Relaxed structures from a DFT study of one Hf atom on free-standing pristine monolayer 1H-WSe2

They can include metastable forms and reference structures, such as a clean host or a free molecule. Learned potentials proposed many of the starting structures, and made any amorphous part.

A slab (HfSe54W27, net moment 2 μB), relaxed in r2SCAN+rVV10:
82
Lattice="14.8463 8.5715 0 -14.8463 8.5715 0 0 0 17" pbc="T T F"
Se -3.301 3.802 5.978
Se 0.003 3.808 5.97
Se 3.303 3.808 5.967
Se 6.606 3.813 5.969
Se -11.559 6.672 5.978
Se -8.253 6.663 5.966
Se -4.952 6.662 5.964
Se -1.65 6.656 5.966
Se 1.653 6.666 5.962
Se 4.953 6.667 5.965
Se 8.258 6.672 5.981
Se -13.193 9.524 5.97
Se -9.899 9.524 5.969
Se -6.601 9.52 5.962
Se -3.299 9.517 5.963
Se 0 9.519 5.964
Se 3.301 9.525 5.965
Se 6.603 9.526 5.975
Se 9.902 9.52 5.985
Se 13.2 9.519 6.012
Se -4.947 12.377 5.967
Se -1.648 12.369 5.958
Se 1.642 12.383 5.973
Se 4.94 12.385 5.974
Se 8.246 12.375 5.974
Se -3.287 15.236 6.014
Se -0.025 15.248 6.025
W 0.025 1.915 7.646
W 3.3 1.908 7.639
W -4.954 4.765 7.636
W -1.649 4.758 7.639
W 1.656 4.766 7.631
W 4.952 4.763 7.632
W -9.896 7.62 7.635
W -6.601 7.617 7.63
W -3.3 7.614 7.629
W 0.001 7.614 7.628
W 3.301 7.619 7.63
W 6.594 7.619 7.637
W -8.245 10.476 7.631
W -4.95 10.468 7.629
W -1.651 10.47 7.633
W 1.65 10.471 7.632
W 4.946 10.477 7.635
W 8.249 10.476 7.647
W -6.593 13.334 7.64
W -3.285 13.295 7.635
W -0.025 13.298 7.64
W 3.29 13.337 7.643
W 6.595 13.333 7.636
W -3.306 1.912 7.661
W -13.189 7.649 7.652
W 9.894 7.627 7.662
W 13.173 7.643 7.688
Se 1.662 0.967 9.327
Se -6.603 3.814 9.305
Se -3.308 3.831 9.313
Se 0.013 3.828 9.308
Se 3.305 3.815 9.3
Se -11.538 6.672 9.309
Se -8.246 6.667 9.3
Se -4.952 6.671 9.298
Se -1.649 6.667 9.298
Se 1.652 6.67 9.296
Se 4.944 6.665 9.3
Se 8.23 6.664 9.311
Se -9.891 9.526 9.3
Se -6.599 9.52 9.296
Se -3.301 9.514 9.296
Se 0 9.514 9.296
Se 3.298 9.52 9.299
Se 6.592 9.524 9.305
Se 9.891 9.53 9.331
Se -8.246 12.379 9.299
Se -4.951 12.361 9.303
Se -1.654 12.355 9.323
Se 1.646 12.367 9.305
Se 4.944 12.381 9.302
Se 0.027 15.213 9.349
Se -1.638 1.06 9.404
Se -3.357 15.183 9.378
Hf 13.154 7.668 11.042

A slab (HfSe54W27), relaxed in r2SCAN+rVV10:
82
Lattice="14.8463 8.5715 0 -14.8463 8.5715 0 0 0 17" pbc="T T F"
Se -1.609 0.953 5.935
Se 1.648 0.952 5.935
Se -6.582 3.802 5.89
Se -3.284 3.8 5.893
Se 0.019 3.775 5.935
Se 3.321 3.799 5.895
Se -1.632 6.644 5.9
Se 1.67 6.643 5.901
Se -8.24 6.662 5.893
Se -4.934 6.655 5.891
Se 4.972 6.654 5.892
Se 8.278 6.661 5.892
Se -9.889 9.519 5.901
Se -6.582 9.514 5.888
Se -3.281 9.51 5.887
Se 0.019 9.5 5.893
Se 3.318 9.509 5.888
Se 6.62 9.514 5.887
Se 9.926 9.519 5.899
Se -8.227 12.373 5.892
Se -4.927 12.371 5.888
Se -1.628 12.366 5.891
Se 1.666 12.365 5.891
Se 4.965 12.37 5.887
Se -3.269 15.231 5.899
Se 0.019 15.223 5.894
Se 3.308 15.231 5.9
W -3.283 1.918 7.57
W 0.019 1.893 7.629
W 3.321 1.918 7.572
W -1.656 4.741 7.57
W 1.691 4.741 7.572
W -8.234 4.753 7.555
W -4.935 4.753 7.56
W 4.972 4.753 7.561
W -9.886 7.612 7.565
W -6.584 7.611 7.555
W -3.286 7.609 7.557
W 0.019 7.599 7.565
W 3.324 7.609 7.558
W 6.623 7.61 7.555
W 9.924 7.612 7.564
W -8.225 10.469 7.558
W -4.93 10.465 7.553
W -1.631 10.459 7.555
W 1.669 10.459 7.555
W 4.968 10.464 7.553
W 8.263 10.469 7.556
W -6.575 13.325 7.555
W -3.278 13.316 7.557
W 0.019 13.316 7.56
W 3.317 13.316 7.557
W -1.611 16.165 7.571
W 1.648 16.162 7.571
Se -6.588 3.802 9.223
Se -8.232 6.657 9.223
Se -4.938 6.66 9.223
Se -1.642 6.661 9.229
Se 1.679 6.662 9.23
Se 4.976 6.66 9.224
Se 8.27 6.657 9.223
Se -9.868 9.518 9.23
Se -6.577 9.514 9.222
Se -3.283 9.513 9.221
Se 0.019 9.509 9.223
Se 3.321 9.513 9.222
Se 6.616 9.514 9.221
Se 9.907 9.518 9.228
Se -8.22 12.374 9.224
Se -4.929 12.367 9.221
Se -1.631 12.36 9.223
Se 1.669 12.36 9.224
Se 4.968 12.366 9.221
Se -3.28 15.215 9.229
Se 3.318 15.214 9.23
Se -3.299 3.808 9.252
Se 0.017 3.844 9.292
Se 3.336 3.808 9.254
Se -13.138 9.487 9.292
Se 13.178 9.491 9.297
Se 0.018 15.206 9.252
Hf 0.025 1.897 11.113

A slab (HfSe54W27), relaxed in r2SCAN+rVV10:
82
Lattice="14.8463 8.5715 0 -14.8463 8.5715 0 0 0 17" pbc="T T F"
Se -3.28 3.772 6.336
Se 3.298 3.832 6.286
Se 6.605 3.821 6.261
Se -4.925 6.642 6.271
Se -8.23 6.655 6.286
Se -1.632 6.653 6.303
Se 1.645 6.671 6.306
Se 4.939 6.701 6.271
Se 8.253 6.681 6.285
Se -9.893 9.527 6.274
Se -6.585 9.525 6.261
Se -3.285 9.522 6.285
Se 0.023 9.542 6.337
Se 6.595 9.547 6.303
Se 9.924 9.536 6.337
Se 3.276 9.561 6.336
Se -4.92 12.398 6.304
Se 8.249 12.376 6.306
Se 1.62 1.004 6.36
Se -0.011 3.783 6.353
Se -1.611 12.418 6.423
Se 4.919 12.386 6.353
Se 3.328 15.188 6.36
Se -3.248 15.254 6.423
Se 13.219 9.449 6.466
Se 1.595 12.439 6.466
Se 0.086 15.288 6.71
W 4.965 4.795 7.93
W 8.24 4.763 7.944
W -6.562 7.618 7.93
W -3.297 7.607 7.948
W 6.589 7.628 7.948
W -8.235 10.484 7.929
W -4.952 10.47 7.944
W 3.336 1.942 7.959
W -8.235 4.762 7.979
W -4.942 4.758 7.967
W -1.652 4.77 7.997
W 1.655 4.774 7.979
W -9.848 7.633 7.959
W 0.003 7.618 7.98
W 3.298 7.628 7.967
W 9.853 7.628 7.992
W -1.665 10.435 7.992
W 1.647 10.479 8.048
W 4.954 10.471 7.997
W 8.248 10.48 7.98
W 11.548 10.474 8.048
W -3.333 13.315 8.048
W -0.013 1.937 8.08
W -12.919 7.78 8.093
W 3.32 13.308 8.08
W 13.128 7.602 8.215
W -0.05 13.283 8.215
Se -6.587 3.815 9.641
Se 6.594 3.814 9.597
Se 3.349 3.86 9.615
Se -8.18 6.686 9.615
Se -4.94 6.668 9.617
Se -1.66 6.683 9.64
Se 1.659 6.675 9.641
Se 4.953 6.675 9.617
Se 8.195 6.654 9.626
Se -6.597 9.519 9.597
Se -3.338 9.485 9.626
Se 6.607 9.508 9.64
Se -9.849 9.553 9.624
Se -5.014 12.344 9.645
Se -3.311 3.837 9.669
Se 0 3.885 9.685
Se 11.348 6.642 9.73
Se -0.015 9.491 9.674
Se 3.317 9.501 9.669
Se 9.862 9.528 9.674
Se -1.771 12.222 9.73
Se 5.013 12.344 9.685
Se -1.671 0.994 9.782
Se 1.712 1.191 9.786
Se -11.31 6.603 9.786
Se 1.674 12.343 9.782
Se -0.688 14.842 10.309
Hf 1.354 16.021 10.739

A slab (HfSe54W27), relaxed in r2SCAN+rVV10:
82
Lattice="14.8463 8.5715 0 -14.8463 8.5715 0 0 0 17" pbc="T T F"
Se 0 15.27 5.517
Se -1.651 0.961 5.65
Se 1.65 0.962 5.649
Se -11.496 6.654 5.593
Se 11.496 6.654 5.593
Se -1.617 12.412 5.645
Se 1.617 12.411 5.644
Se -6.593 3.812 5.674
Se -3.302 3.802 5.682
Se -0.001 3.806 5.675
Se 3.301 3.802 5.681
Se 6.592 3.812 5.674
Se -8.235 6.67 5.67
Se -4.941 6.67 5.682
Se -1.648 6.667 5.685
Se 1.647 6.667 5.685
Se 4.94 6.67 5.682
Se 8.235 6.67 5.67
Se -9.893 9.531 5.665
Se -6.596 9.523 5.673
Se -3.291 9.533 5.669
Se 0 9.534 5.67
Se 3.29 9.532 5.669
Se 6.595 9.523 5.673
Se 9.893 9.531 5.665
Se -4.957 12.374 5.655
Se 4.956 12.374 5.655
W -1.668 16.102 7.217
W 1.668 16.103 7.216
W 0 1.892 7.32
W -8.25 4.763 7.331
W -4.948 4.763 7.347
W -1.648 4.752 7.347
W 1.647 4.752 7.347
W 4.947 4.763 7.346
W 8.249 4.763 7.331
W -9.908 7.617 7.32
W -6.596 7.622 7.343
W -3.294 7.632 7.345
W 0 7.631 7.343
W 3.293 7.632 7.345
W 6.595 7.622 7.343
W 9.908 7.617 7.32
W -11.534 10.458 7.333
W -8.246 10.476 7.338
W -4.943 10.481 7.332
W -1.642 10.511 7.321
W 1.641 10.511 7.321
W 4.942 10.481 7.332
W 8.245 10.476 7.339
W 11.534 10.457 7.333
W -3.294 13.358 7.295
W 3.293 13.358 7.295
W 0 13.497 7.283
Se -3.301 3.795 9.006
Se 0 3.789 9.006
Se 3.301 3.795 9.006
Se -8.263 6.667 8.997
Se -4.945 6.674 9.01
Se -1.647 6.671 9.009
Se 1.646 6.671 9.009
Se 4.944 6.674 9.01
Se 8.262 6.667 8.997
Se -13.206 9.476 9
Se -9.889 9.51 9.001
Se -6.59 9.53 9.003
Se 6.589 9.53 9.003
Se 9.888 9.51 9.001
Se 13.205 9.475 9.001
Se -3.282 9.556 9.001
Se 0 9.561 8.995
Se 3.281 9.556 9.001
Se -8.241 12.383 9.004
Se -4.926 12.394 8.983
Se 4.925 12.394 8.983
Se 8.24 12.383 9.005
Se -1.607 12.481 8.959
Se 1.606 12.481 8.959
Se -3.252 15.219 8.981
Se 3.25 15.219 8.981
Hf 0.002 15.93 9.485
Se 0 14.654 11.483

A slab (HfSe54W27, net moment 2 μB), relaxed in r2SCAN+rVV10:
82
Lattice="14.8463 8.5715 0 -14.8463 8.5715 0 0 0 17" pbc="T T F"
Se -0.33 15.061 6.63
Se 3.272 4.074 6.695
Se -8.043 6.53 6.694
Se -3.294 3.784 6.834
Se -0.019 3.837 6.842
Se 6.548 3.828 6.837
Se -4.898 6.624 6.828
Se 11.404 6.621 6.821
Se -1.659 6.666 6.821
Se 8.178 6.659 6.821
Se 1.599 6.754 6.824
Se 4.926 6.752 6.828
Se -9.898 9.537 6.841
Se -6.619 9.491 6.837
Se -3.353 9.486 6.821
Se -0.053 9.539 6.829
Se 6.582 9.536 6.821
Se 9.873 9.49 6.829
Se 13.139 9.486 6.836
Se 3.268 9.56 6.834
Se -5.026 12.349 6.836
Se -1.773 12.299 6.821
Se 8.287 12.313 6.824
Se 1.577 12.369 6.836
Se 4.952 12.37 6.842
Se 1.632 1.054 6.856
Se 3.366 15.191 6.856
W -0.099 1.925 8.5
W 3.27 2.449 8.5
W -8.171 4.72 8.5
W -4.934 4.722 8.5
W -1.662 4.779 8.5
W 8.182 4.767 8.5
W 1.641 4.869 8.5
W 4.906 4.858 8.5
W -9.452 7.34 8.5
W -6.548 7.553 8.5
W -3.293 7.598 8.5
W 9.806 7.587 8.5
W 13.021 7.563 8.5
W -0.047 7.653 8.5
W 3.261 7.672 8.5
W 6.572 7.655 8.5
W -11.569 8.571 8.5
W -4.989 10.437 8.5
W -1.734 10.432 8.5
W 8.242 10.438 8.5
W 11.519 10.446 8.5
W -8.236 10.496 8.5
W 1.598 10.486 8.5
W 4.947 10.476 8.5
W -0.148 13.229 8.5
W -3.389 13.294 8.5
W 3.256 13.257 8.5
Hf 1.102 15.888 8.5
Se 1.632 1.054 10.144
Se 3.366 15.191 10.144
Se -3.294 3.784 10.166
Se -0.019 3.838 10.158
Se 6.548 3.828 10.163
Se -4.898 6.624 10.172
Se 11.404 6.621 10.179
Se -1.659 6.666 10.179
Se 8.178 6.659 10.179
Se 1.599 6.754 10.176
Se 4.926 6.752 10.172
Se -9.898 9.537 10.159
Se -6.619 9.491 10.163
Se -3.353 9.486 10.179
Se -0.053 9.539 10.171
Se 6.582 9.536 10.179
Se 9.873 9.49 10.171
Se 13.139 9.486 10.164
Se 3.268 9.56 10.166
Se -5.026 12.349 10.165
Se -1.773 12.299 10.179
Se 8.287 12.313 10.176
Se 1.577 12.369 10.164
Se 4.952 12.37 10.158
Se 3.272 4.074 10.305
Se -8.043 6.53 10.306
Se -0.33 15.061 10.37

A slab (HfSe54W27), relaxed in r2SCAN+rVV10:
82
Lattice="14.8463 8.5715 0 -14.8463 8.5715 0 0 0 17" pbc="T T F"
Se 0.007 14.654 5.52
Hf 0.007 15.939 7.511
Se -6.599 3.82 7.993
Se -3.294 3.803 7.991
Se 0.007 3.797 7.991
Se 3.308 3.803 7.991
Se 6.613 3.82 7.993
Se -8.256 6.676 8.001
Se -4.938 6.682 7.987
Se -1.64 6.679 7.988
Se 1.653 6.679 7.988
Se 4.951 6.682 7.987
Se 8.269 6.675 8.001
Se -13.198 9.483 7.997
Se -9.882 9.518 7.996
Se -6.583 9.538 7.994
Se 6.597 9.538 7.994
Se 9.896 9.518 7.996
Se 13.212 9.483 7.997
Se -3.274 9.564 7.997
Se 0.007 9.569 8.002
Se 3.288 9.564 7.997
Se -4.919 12.402 8.014
Se 4.932 12.402 8.014
Se -1.6 12.488 8.039
Se 1.613 12.488 8.039
Se -3.245 15.227 8.016
Se 3.258 15.227 8.017
W -1.641 4.76 9.65
W 1.654 4.76 9.65
W 0.007 1.899 9.677
W -8.243 4.771 9.666
W -4.94 4.771 9.651
W 4.954 4.771 9.651
W 8.257 4.771 9.666
W -9.901 7.625 9.678
W -6.589 7.63 9.655
W -3.287 7.64 9.652
W 0.007 7.638 9.654
W 3.3 7.64 9.652
W 6.602 7.63 9.655
W 9.915 7.625 9.677
W -11.527 10.466 9.664
W -8.239 10.484 9.659
W -4.936 10.489 9.665
W -1.635 10.518 9.676
W 1.648 10.518 9.676
W 4.949 10.489 9.665
W 8.252 10.484 9.659
W 11.541 10.466 9.664
W -3.286 13.366 9.702
W 3.3 13.366 9.702
W 0.007 13.504 9.715
W -1.662 16.109 9.781
W 1.675 16.109 9.781
Se -1.643 0.969 11.348
Se 1.657 0.969 11.348
Se -6.586 3.82 11.323
Se -3.295 3.81 11.316
Se 0.007 3.813 11.321
Se 3.308 3.81 11.316
Se 6.599 3.82 11.323
Se -8.228 6.678 11.327
Se -4.934 6.679 11.315
Se -1.641 6.675 11.312
Se 1.655 6.675 11.312
Se 4.947 6.679 11.315
Se 8.242 6.678 11.327
Se -9.886 9.539 11.333
Se -6.589 9.531 11.324
Se -3.284 9.54 11.328
Se 0.007 9.542 11.328
Se 3.297 9.54 11.328
Se 6.602 9.531 11.324
Se 9.9 9.539 11.333
Se -4.95 12.382 11.342
Se 4.963 12.382 11.342
Se -11.489 6.662 11.405
Se 11.503 6.662 11.405
Se -1.611 12.419 11.353
Se 1.624 12.419 11.353
Se 0.007 15.278 11.48

A slab (HfSe54W27), relaxed in r2SCAN+rVV10:
82
Lattice="14.8463 8.5715 0 -14.8463 8.5715 0 0 0 17" pbc="T T F"
Se -0.029 15.222 5.517
Se -1.665 1.002 5.594
Se 11.538 6.662 5.65
Se -13.208 9.48 5.645
Se 1.685 12.343 5.592
Se -1.659 12.376 5.649
Se 3.256 15.251 5.644
Se -6.6 3.812 5.673
Se -3.31 3.818 5.67
Se 0.001 3.819 5.655
Se 3.295 3.797 5.669
Se -8.261 6.669 5.669
Se -4.957 6.671 5.682
Se -1.656 6.67 5.674
Se 1.651 6.664 5.673
Se 4.949 6.657 5.682
Se 8.252 6.672 5.682
Se -9.908 9.518 5.67
Se -6.601 9.525 5.685
Se -3.293 9.525 5.681
Se -0.005 9.516 5.664
Se 3.302 9.511 5.67
Se 6.598 9.517 5.674
Se 9.888 9.524 5.665
Se -8.248 12.379 5.685
Se -4.947 12.383 5.676
Se 4.958 12.377 5.655
W 13.263 7.678 7.217
W 0.085 13.361 7.216
W -0.019 1.887 7.295
W -4.953 4.762 7.343
W -1.651 4.759 7.331
W 1.648 4.754 7.332
W 4.94 4.75 7.345
W -9.933 7.608 7.321
W -6.613 7.617 7.345
W -3.302 7.62 7.346
W 0.001 7.617 7.338
W 3.297 7.615 7.342
W 6.597 7.617 7.347
W 9.906 7.64 7.334
W -11.574 10.451 7.322
W -8.259 10.47 7.343
W -4.942 10.482 7.347
W -1.628 10.473 7.333
W 1.645 10.486 7.319
W 4.946 10.477 7.331
W 8.246 10.478 7.339
W 11.553 10.468 7.321
W -6.59 13.336 7.347
W -3.289 13.34 7.32
W 3.274 13.326 7.295
W 6.59 13.336 7.332
W 1.507 16.108 7.283
Se -3.294 3.796 8.997
Se 0 3.783 8.983
Se 3.28 3.777 9.001
Se -8.286 6.666 9.001
Se -4.959 6.666 9.01
Se -1.648 6.659 9.004
Se 1.647 6.656 9.003
Se 4.943 6.659 9.01
Se 8.258 6.675 9.006
Se -13.263 9.436 8.959
Se -9.931 9.504 8.995
Se -6.605 9.524 9.009
Se -3.287 9.529 9.006
Se 0.015 9.523 9.001
Se 3.29 9.536 8.996
Se 6.592 9.529 9.005
Se 9.903 9.538 9.002
Se 13.237 9.492 8.981
Se -8.251 12.376 9.009
Se -4.932 12.39 9.006
Se -1.614 12.412 9
Se 1.641 12.432 8.981
Se 4.925 12.394 8.983
Se 8.237 12.385 9.004
Se 3.191 15.225 8.959
Se -3.254 15.254 9.001
Hf -0.6 14.891 9.485
Se 0.503 15.532 11.483

A slab (HfSe54W27, net moment 2 μB), relaxed in r2SCAN+rVV10:
82
Lattice="14.8463 8.5715 0 -14.8463 8.5715 0 0 0 17" pbc="T T F"
Se -3.409 14.679 5.819
W 11.586 7.678 7.443
Se -1.631 1.013 7.619
Se 9.92 9.594 7.572
Se -6.586 3.806 7.679
Se -3.277 3.837 7.658
Se 0.04 3.816 7.687
Se 3.326 3.811 7.687
Se -11.519 6.664 7.7
Se -8.22 6.67 7.677
Se -4.925 6.678 7.675
Se -1.621 6.675 7.684
Se 1.673 6.682 7.683
Se 4.972 6.667 7.69
Se 8.269 6.667 7.713
Se -13.164 9.509 7.707
Se -9.871 9.527 7.688
Se -6.57 9.538 7.677
Se -3.271 9.541 7.687
Se 0.018 9.544 7.696
Se 3.32 9.529 7.692
Se 6.605 9.518 7.686
Se -8.22 12.386 7.687
Se -4.907 12.413 7.71
Se -1.631 12.425 7.721
Se 1.667 12.379 7.714
Se 4.965 12.382 7.692
Se 0.041 15.2 7.722
W -3.299 1.954 9.342
W -8.223 4.766 9.347
W -4.926 4.764 9.334
W -1.627 4.758 9.343
W -6.572 7.628 9.342
W -3.276 7.627 9.345
W -8.218 10.479 9.348
W 0.042 1.922 9.371
W 1.678 4.778 9.35
W 4.971 4.762 9.355
W -13.141 7.615 9.388
W -9.856 7.619 9.352
W 0.023 7.629 9.352
W 3.321 7.622 9.354
W 6.609 7.623 9.366
W 9.906 7.619 9.398
W -11.52 10.48 9.357
W -4.926 10.478 9.353
W -1.636 10.491 9.367
W 1.68 10.47 9.367
W 4.973 10.476 9.358
W 8.262 10.463 9.35
W -6.576 13.341 9.361
W 0.027 13.31 9.404
W 3.331 13.331 9.37
W -3.265 13.422 9.365
Hf -1.595 16.133 9.571
Se -6.576 3.802 11.005
Se -3.288 3.834 11.012
Se 0.036 3.827 11.02
Se 3.322 3.815 11.02
Se -11.475 6.667 11.035
Se -8.207 6.668 11.015
Se -4.926 6.669 11.004
Se -1.629 6.668 11.009
Se 1.67 6.677 11.02
Se 4.958 6.663 11.024
Se -13.166 9.536 11.03
Se -9.864 9.528 11.017
Se -6.573 9.528 11.017
Se -3.282 9.524 11.021
Se 0.016 9.528 11.027
Se 3.329 9.519 11.028
Se 6.624 9.529 11.026
Se 9.922 9.546 11.016
Se -8.225 12.376 11.019
Se -4.902 12.395 11.004
Se -1.672 12.396 11.034
Se 1.696 12.353 11.047
Se 4.987 12.381 11.025
Se -1.646 1.081 11.1
Se 8.213 6.64 11.059
Se 11.448 6.636 11.181
Se 0.167 15.173 11.166

A slab (HfSe54W27), relaxed in r2SCAN+rVV10:
82
Lattice="14.8463 8.5715 0 -14.8463 8.5715 0 0 0 17" pbc="T T F"
Se 0.493 15.52 5.511
Hf -0.599 14.894 7.519
Se -3.294 3.797 8.011
Se 0 3.783 8.025
Se 3.279 3.778 8.007
Se -8.287 6.667 8.007
Se -4.959 6.667 7.997
Se -1.648 6.659 8.002
Se 1.647 6.656 8.004
Se 4.943 6.659 7.997
Se 8.259 6.676 8
Se -13.264 9.436 8.049
Se -9.931 9.505 8.012
Se -6.605 9.525 7.998
Se -3.287 9.53 8
Se 0.015 9.523 8.005
Se 3.291 9.536 8.011
Se 6.592 9.53 8.002
Se 9.904 9.539 8.005
Se 13.237 9.494 8.027
Se -8.252 12.376 7.998
Se -4.932 12.392 8.001
Se -1.612 12.414 8.006
Se 1.643 12.432 8.027
Se 4.925 12.395 8.025
Se 8.237 12.386 8.004
Se 3.189 15.226 8.05
Se -3.253 15.255 8.006
W -0.019 1.888 9.714
W -8.257 4.765 9.675
W -4.954 4.764 9.665
W -1.651 4.76 9.676
W 1.648 4.754 9.675
W 4.94 4.751 9.662
W 8.257 4.765 9.659
W -9.933 7.609 9.687
W -6.613 7.618 9.662
W -3.302 7.62 9.66
W 0 7.617 9.668
W 3.297 7.616 9.665
W 6.597 7.618 9.66
W 9.906 7.641 9.673
W -11.574 10.452 9.687
W -8.259 10.471 9.664
W -4.942 10.483 9.659
W -1.627 10.475 9.673
W 1.645 10.486 9.687
W 4.946 10.478 9.676
W 8.246 10.479 9.668
W 11.553 10.469 9.687
W -3.289 13.34 9.687
W 3.274 13.327 9.714
W 1.507 16.11 9.727
W 13.262 7.682 9.791
W 0.085 13.36 9.791
Se -6.6 3.813 11.334
Se -3.31 3.82 11.337
Se 3.295 3.798 11.339
Se 6.599 3.808 11.322
Se -8.261 6.671 11.339
Se -4.957 6.672 11.325
Se -1.656 6.671 11.333
Se 1.651 6.665 11.334
Se 4.949 6.658 11.325
Se 8.253 6.673 11.325
Se -9.907 9.519 11.338
Se -6.6 9.526 11.322
Se -3.293 9.526 11.325
Se -0.005 9.517 11.342
Se 3.302 9.511 11.337
Se 6.598 9.518 11.333
Se 9.888 9.525 11.342
Se -4.946 12.383 11.331
Se -1.666 1.003 11.415
Se 0.001 3.821 11.353
Se 11.538 6.663 11.357
Se -13.208 9.482 11.365
Se 1.685 12.343 11.415
Se -1.658 12.376 11.357
Se 4.958 12.378 11.353
Se 3.256 15.251 11.364
Se -0.03 15.221 11.489

A slab (HfSe54W27), relaxed in r2SCAN+rVV10:
82
Lattice="14.8463 8.5715 0 -14.8463 8.5715 0 0 0 17" pbc="T T F"
Se -3.409 14.677 5.82
W 11.584 7.678 7.443
Se -1.633 1.012 7.617
Se 9.918 9.593 7.572
Se -6.588 3.804 7.679
Se -3.279 3.835 7.658
Se 0.038 3.814 7.686
Se 3.324 3.809 7.686
Se -11.52 6.662 7.7
Se -8.221 6.668 7.677
Se -4.926 6.676 7.675
Se -1.623 6.673 7.684
Se 1.671 6.68 7.683
Se 4.97 6.665 7.689
Se 8.267 6.665 7.713
Se -13.166 9.507 7.706
Se -9.873 9.525 7.687
Se -6.572 9.536 7.676
Se -3.273 9.539 7.686
Se 0.016 9.542 7.696
Se 3.319 9.527 7.692
Se 6.603 9.516 7.686
Se -8.222 12.384 7.687
Se -4.908 12.411 7.709
Se -1.633 12.423 7.72
Se 1.665 12.378 7.714
Se 4.963 12.38 7.692
Se 0.04 15.198 7.722
W -3.301 1.953 9.342
W -8.224 4.764 9.347
W -4.928 4.762 9.334
W -1.629 4.755 9.343
W 1.677 4.776 9.349
W -6.574 7.626 9.342
W -3.277 7.625 9.345
W -8.22 10.477 9.348
W 0.041 1.92 9.37
W 4.969 4.76 9.354
W -13.143 7.613 9.388
W -9.857 7.617 9.352
W 0.022 7.627 9.352
W 3.319 7.62 9.353
W 6.606 7.621 9.366
W 9.904 7.616 9.397
W -11.522 10.478 9.356
W -4.928 10.476 9.353
W -1.638 10.489 9.367
W 1.678 10.468 9.367
W 4.971 10.474 9.358
W 8.261 10.461 9.35
W -6.578 13.339 9.36
W 0.026 13.308 9.403
W 3.33 13.329 9.37
W -3.267 13.419 9.364
Hf -1.597 16.13 9.57
Se -6.578 3.8 11.006
Se -3.289 3.832 11.012
Se 0.034 3.825 11.02
Se 3.321 3.813 11.019
Se -11.477 6.665 11.035
Se -8.209 6.667 11.015
Se -4.928 6.667 11.004
Se -1.63 6.665 11.008
Se 1.668 6.675 11.019
Se 4.956 6.661 11.023
Se -13.167 9.534 11.029
Se -9.866 9.526 11.017
Se -6.574 9.526 11.016
Se -3.284 9.522 11.021
Se 0.014 9.525 11.027
Se 3.327 9.517 11.028
Se 6.622 9.527 11.026
Se 9.92 9.544 11.015
Se -8.226 12.374 11.019
Se -4.904 12.393 11.004
Se -1.673 12.394 11.034
Se 1.694 12.351 11.047
Se 4.985 12.379 11.025
Se -1.647 1.078 11.099
Se 8.212 6.638 11.058
Se 11.446 6.634 11.18
Se 0.165 15.172 11.165

A slab (HfSe54W27, net moment 2 μB), relaxed in r2SCAN+rVV10:
82
Lattice="14.8463 8.5715 0 -14.8463 8.5715 0 0 0 17" pbc="T T F"
Se 0.508 15.537 5.519
Hf -0.605 14.908 7.514
Se -1.609 0.933 8.02
Se -6.61 3.826 7.997
Se -3.295 3.809 8.004
Se -0.001 3.796 8.018
Se 3.279 3.791 8.001
Se 6.594 3.817 7.992
Se -8.287 6.679 8
Se -4.96 6.679 7.99
Se -1.649 6.671 7.996
Se 1.647 6.669 7.998
Se 4.942 6.672 7.991
Se 8.257 6.688 7.995
Se 11.59 6.696 8.003
Se -13.263 9.451 8.041
Se -9.932 9.518 8.006
Se -6.606 9.537 7.992
Se -3.288 9.542 7.995
Se 0.015 9.535 8
Se 3.289 9.548 8.004
Se 6.591 9.542 7.997
Se 9.903 9.55 8
Se -4.934 12.403 7.995
Se -1.615 12.425 7.999
Se 1.64 12.443 8.02
Se 4.924 12.407 8.018
Se 3.189 15.239 8.042
W -3.294 1.908 9.681
W -0.02 1.9 9.707
W 3.271 1.893 9.68
W -8.257 4.777 9.668
W -4.955 4.775 9.658
W -1.652 4.772 9.67
W 1.647 4.767 9.669
W 4.939 4.763 9.656
W 8.256 4.778 9.654
W -9.934 7.621 9.679
W -6.614 7.63 9.655
W -3.303 7.632 9.654
W -0.001 7.629 9.663
W 3.296 7.628 9.659
W 6.596 7.629 9.655
W 9.904 7.652 9.668
W -8.26 10.483 9.658
W -4.944 10.495 9.653
W -1.628 10.487 9.667
W 1.644 10.498 9.681
W 4.945 10.49 9.67
W 8.245 10.491 9.662
W 3.272 13.339 9.705
W -3.289 13.35 9.681
W 1.507 16.125 9.718
W 13.262 7.694 9.785
W 0.08 13.371 9.783
Se -6.602 3.825 11.328
Se -3.311 3.831 11.331
Se 0 3.833 11.347
Se 3.295 3.81 11.333
Se 6.598 3.82 11.316
Se -8.262 6.682 11.332
Se -4.958 6.684 11.319
Se -1.657 6.683 11.327
Se 1.65 6.677 11.328
Se 4.948 6.67 11.32
Se 8.251 6.685 11.32
Se -9.908 9.531 11.331
Se -6.601 9.537 11.316
Se -3.294 9.538 11.319
Se -0.006 9.528 11.336
Se 3.301 9.524 11.332
Se 6.597 9.531 11.327
Se 9.887 9.537 11.336
Se -4.947 12.395 11.325
Se 4.956 12.391 11.345
Se -1.667 1.016 11.409
Se -11.592 6.692 11.356
Se 11.538 6.675 11.351
Se -13.208 9.494 11.358
Se -1.66 12.387 11.352
Se 1.684 12.356 11.407
Se -0.029 15.234 11.481
